Relaxed crystal structures

Tl2Te3O7 (P-1), relaxed in r2SCAN:
{"group": "P-1", "cell": {"a": 6.881, "b": 7.507, "c": 10.036, "alpha": 92.34, "beta": 108.75, "gamma": 113.09}, "sites": [["Tl", "2i", 0.1132, 0.3522, 0.1719], ["Tl", "2i", 0.2964, 0.5448, 0.5661], ["Te", "2i", 0.1309, 0.8529, 0.232], ["Te", "2i", 0.264, 0.0134, 0.6638], ["Te", "2i", 0.4882, 0.7104, 0.9843], ["O", "2i", 0.0517, 0.9691, 0.3669], ["O", "2i", 0.1081, 0.7431, 0.6294], ["O", "2i", 0.1544, 0.647, 0.32], ["O", "2i", 0.2354, 0.6543, 0.032], ["O", "2i", 0.3242, 0.0334, 0.8673], ["O", "2i", 0.349, 0.4009, 0.8782], ["O", "2i", 0.4428, 0.0379, 0.3097]]}

Rb2Sn3O7 (Pnma), relaxed in r2SCAN:
{"group": "Pnma", "cell": {"a": 17.061, "b": 3.173, "c": 13.132}, "sites": [["Rb", "4c", 0.0638, 0.25, 0.1041], ["Rb", "4c", 0.1977, 0.25, 0.5581], ["Sn", "4c", 0.1287, 0.25, 0.8277], ["Sn", "4c", 0.2046, 0.25, 0.2925], ["Sn", "4c", 0.4834, 0.25, 0.8901], ["O", "4c", 0.0265, 0.25, 0.7498], ["O", "4c", 0.096, 0.25, 0.3674], ["O", "4c", 0.2513, 0.25, 0.884], ["O", "4c", 0.3209, 0.25, 0.2401], ["O", "4c", 0.3255, 0.25, 0.7023], ["O", "4c", 0.4, 0.25, 0.4201], ["O", "4c", 0.4493, 0.25, 0.0502]]}

Rb2Sn3O7 (P-1), relaxed in r2SCAN:
{"group": "P-1", "cell": {"a": 8.398, "b": 8.38, "c": 7.609, "alpha": 100.68, "beta": 62.31, "gamma": 119.78}, "sites": [["Rb", "2i", 0.8058, 0.981, 0.437], ["Rb", "2i", 0.6886, 0.3923, 0.4904], ["Sn", "2i", 0.2786, 0.8602, 0.0048], ["Sn", "2i", 0.1391, 0.4183, 0.0016], ["Sn", "2i", 0.4172, 0.279, 0.0063], ["O", "2i", 0.1951, 0.0449, 0.178], ["O", "2i", 0.7026, 0.7175, 0.1716], ["O", "2i", 0.8671, 0.2076, 0.17], ["O", "2i", 0.3084, 0.467, 0.1576], ["O", "2i", 0.4544, 0.8948, 0.1595], ["O", "2i", 0.603, 0.3255, 0.1447], ["O", "2i", 0.0243, 0.6108, 0.1591]]}
